Relaxed structures: Cr(110) on TiAl-ended Ti3AlC(111) (antiperovskite structure)

The metal film is strained to fit the substrate, and the learned potential PET-MAD placed it. DFT then relaxed the substrate's upper half and the film's two nearest planes, with the rest of the film rigid.

The substrate's slab alone (16 Al, 16 C and 48 Ti atoms), relaxed in r2SCAN+rVV10:
80
Lattice="5.8837 0 0 0 20.3816 0 0 0 27.4427" pbc="T T F"
C 2.941 1.7 5.5
C 5.883 6.795 5.5
C 2.941 11.891 5.5
C 5.883 16.986 5.5
Ti 1.477 0.854 6.453
Ti 4.404 0.854 6.455
Ti 2.941 3.39 6.454
Ti 1.462 5.949 6.455
Ti 4.419 5.949 6.453
Ti 5.882 8.485 6.454
Ti 1.477 11.045 6.453
Ti 4.404 11.044 6.455
Ti 2.941 13.581 6.454
Ti 1.462 16.14 6.455
Ti 4.419 16.14 6.453
Ti 5.882 18.676 6.454
Al -0.001 3.397 6.577
Al 2.941 8.492 6.577
Al 0 13.588 6.577
Al 2.941 18.683 6.577
C 0 0 7.68
C 2.942 5.096 7.68
C 0 10.191 7.68
C 2.942 15.286 7.68
Ti 0 1.698 8.925
Al 2.942 1.698 8.925
Ti 1.471 4.246 8.925
Ti 4.413 4.246 8.925
Al 0 6.794 8.925
Ti 2.942 6.794 8.925
Ti 1.471 9.342 8.925
Ti 4.413 9.342 8.925
Ti 0 11.889 8.925
Al 2.942 11.889 8.925
Ti 1.471 14.437 8.925
Ti 4.413 14.437 8.925
Al 0 16.985 8.925
Ti 2.942 16.985 8.925
Ti 1.471 19.532 8.925
Ti 4.413 19.532 8.925
C 0 3.397 10.126
C 2.942 8.492 10.126
C 0 13.588 10.126
C 2.942 18.683 10.126
Al 0 0.001 11.342
Ti 2.942 0.003 11.327
Ti 1.474 2.547 11.326
Ti 4.411 2.546 11.327
Ti 0.001 5.098 11.327
Al 2.942 5.096 11.342
Ti 1.469 7.642 11.327
Ti 4.416 7.642 11.326
Al 0 10.192 11.342
Ti 2.942 10.193 11.327
Ti 1.474 12.737 11.326
Ti 4.411 12.737 11.327
Ti 0.001 15.289 11.327
Al 2.942 15.287 11.342
Ti 1.469 17.832 11.327
Ti 4.416 17.833 11.326
C 2.941 1.698 12.548
C 5.883 6.794 12.548
C 2.941 11.889 12.548
C 5.883 16.985 12.548
Ti 1.454 0.841 13.668
Ti 4.427 0.841 13.668
Ti 2.941 3.416 13.667
Ti 1.485 5.937 13.668
Ti 4.396 5.937 13.668
Ti 5.882 8.511 13.667
Ti 1.454 11.032 13.668
Ti 4.427 11.032 13.668
Ti 2.941 13.606 13.667
Ti 1.485 16.127 13.668
Ti 4.396 16.128 13.668
Ti 5.882 18.702 13.667
Al 5.883 3.397 13.819
Al 2.941 8.493 13.819
Al 5.883 13.588 13.819
Al 2.941 18.684 13.819

The strained film alone (80 Cr atoms), relaxed in r2SCAN+rVV10:
80
Lattice="5.8837 0 0 0 20.3816 0 0 0 27.4427" pbc="T T F"
Cr 1.859 0.056 16.041
Cr 4.801 0.056 16.041
Cr 0.388 2.094 16.041
Cr 3.33 2.094 16.041
Cr 1.859 4.132 16.041
Cr 4.801 4.132 16.041
Cr 0.388 6.171 16.041
Cr 3.33 6.171 16.041
Cr 1.859 8.209 16.041
Cr 4.801 8.209 16.041
Cr 0.388 10.247 16.041
Cr 3.33 10.247 16.041
Cr 1.859 12.285 16.041
Cr 4.801 12.285 16.041
Cr 0.388 14.323 16.041
Cr 3.33 14.323 16.041
Cr 1.859 16.361 16.041
Cr 4.801 16.361 16.041
Cr 0.388 18.4 16.041
Cr 3.33 18.4 16.041
Cr 0.388 0.056 18.133
Cr 3.329 0.056 18.133
Cr 1.859 2.094 18.133
Cr 4.8 2.094 18.133
Cr 0.388 4.132 18.133
Cr 3.33 4.132 18.133
Cr 1.859 6.17 18.133
Cr 4.8 6.17 18.133
Cr 0.388 8.209 18.133
Cr 3.33 8.209 18.133
Cr 1.859 10.247 18.133
Cr 4.8 10.247 18.133
Cr 0.388 12.285 18.133
Cr 3.33 12.285 18.133
Cr 1.859 14.323 18.133
Cr 4.8 14.323 18.133
Cr 0.388 16.361 18.133
Cr 3.33 16.361 18.133
Cr 1.859 18.399 18.133
Cr 4.8 18.399 18.133
Cr 1.858 0.056 20.233
Cr 4.8 0.056 20.233
Cr 0.387 2.094 20.233
Cr 3.329 2.094 20.233
Cr 1.858 4.132 20.233
Cr 4.8 4.132 20.233
Cr 0.387 6.17 20.233
Cr 3.329 6.17 20.233
Cr 1.858 8.209 20.233
Cr 4.8 8.209 20.233
Cr 0.387 10.247 20.233
Cr 3.329 10.247 20.233
Cr 1.858 12.285 20.233
Cr 4.8 12.285 20.233
Cr 0.387 14.323 20.233
Cr 3.329 14.323 20.233
Cr 1.858 16.361 20.233
Cr 4.8 16.361 20.233
Cr 0.387 18.399 20.233
Cr 3.329 18.399 20.233
Cr 0.387 0.056 22.316
Cr 3.329 0.056 22.316
Cr 1.858 2.094 22.316
Cr 4.8 2.094 22.316
Cr 0.387 4.132 22.316
Cr 3.329 4.132 22.316
Cr 1.858 6.17 22.316
Cr 4.8 6.17 22.316
Cr 0.387 8.209 22.316
Cr 3.329 8.209 22.316
Cr 1.858 10.247 22.316
Cr 4.8 10.247 22.316
Cr 0.387 12.285 22.316
Cr 3.329 12.285 22.316
Cr 1.858 14.323 22.316
Cr 4.8 14.323 22.316
Cr 0.387 16.361 22.316
Cr 3.329 16.361 22.316
Cr 1.858 18.399 22.316
Cr 4.8 18.399 22.316

The substrate's slab alone (16 Al, 16 C and 48 Ti atoms), relaxed in r2SCAN+rVV10:
80
Lattice="5.8837 0 0 0 20.3816 0 0 0 27.4427" pbc="T T F"
C 2.941 1.7 5.5
C 5.883 6.795 5.5
C 2.941 11.891 5.5
C 5.883 16.986 5.5
Ti 1.477 0.854 6.453
Ti 4.404 0.854 6.455
Ti 2.941 3.39 6.454
Ti 1.462 5.949 6.455
Ti 4.419 5.949 6.453
Ti 5.882 8.485 6.454
Ti 1.477 11.045 6.453
Ti 4.404 11.044 6.455
Ti 2.941 13.581 6.454
Ti 1.462 16.14 6.455
Ti 4.419 16.14 6.453
Ti 5.882 18.676 6.454
Al -0.001 3.397 6.577
Al 2.941 8.492 6.577
Al 0 13.588 6.577
Al 2.941 18.683 6.577
C 0 0 7.68
C 2.942 5.096 7.68
C 0 10.191 7.68
C 2.942 15.286 7.68
Ti 0 1.698 8.925
Al 2.942 1.698 8.925
Ti 1.471 4.246 8.925
Ti 4.413 4.246 8.925
Al 0 6.794 8.925
Ti 2.942 6.794 8.925
Ti 1.471 9.342 8.925
Ti 4.413 9.342 8.925
Ti 0 11.889 8.925
Al 2.942 11.889 8.925
Ti 1.471 14.437 8.925
Ti 4.413 14.437 8.925
Al 0 16.985 8.925
Ti 2.942 16.985 8.925
Ti 1.471 19.532 8.925
Ti 4.413 19.532 8.925
C 5.883 3.4 10.126
C 2.942 8.488 10.123
C 0.001 13.591 10.126
C 2.943 18.68 10.123
Al 0.002 -0.001 11.349
Ti 2.947 0.013 11.301
Ti 1.47 2.543 11.317
Ti 4.402 2.544 11.308
Al 2.934 5.1 11.343
Ti 5.872 5.096 11.33
Ti 4.405 7.648 11.332
Ti 1.45 7.652 11.313
Ti 2.94 10.203 11.301
Al 5.883 10.189 11.349
Ti 1.482 12.733 11.307
Ti 4.414 12.734 11.317
Ti 0.013 15.288 11.329
Al 2.95 15.29 11.345
Ti 1.482 17.839 11.333
Ti 4.436 17.844 11.311
C 2.943 1.695 12.55
C 2.943 11.884 12.55
C 5.879 6.791 12.554
C 0.008 16.984 12.553
Ti 2.949 3.411 13.642
Ti 2.938 13.598 13.643
Ti 1.438 0.815 13.677
Ti 4.451 0.817 13.678
Ti 1.494 5.973 13.684
Ti 4.399 5.966 13.709
Ti 0 8.53 13.718
Ti 1.438 11 13.677
Ti 4.45 11.005 13.677
Ti 1.492 16.154 13.702
Ti 4.391 16.163 13.679
Ti 0.005 18.726 13.713
Al 5.882 3.394 13.788
Al 2.935 8.514 13.751
Al 0.005 13.584 13.787
Al 2.955 18.705 13.751
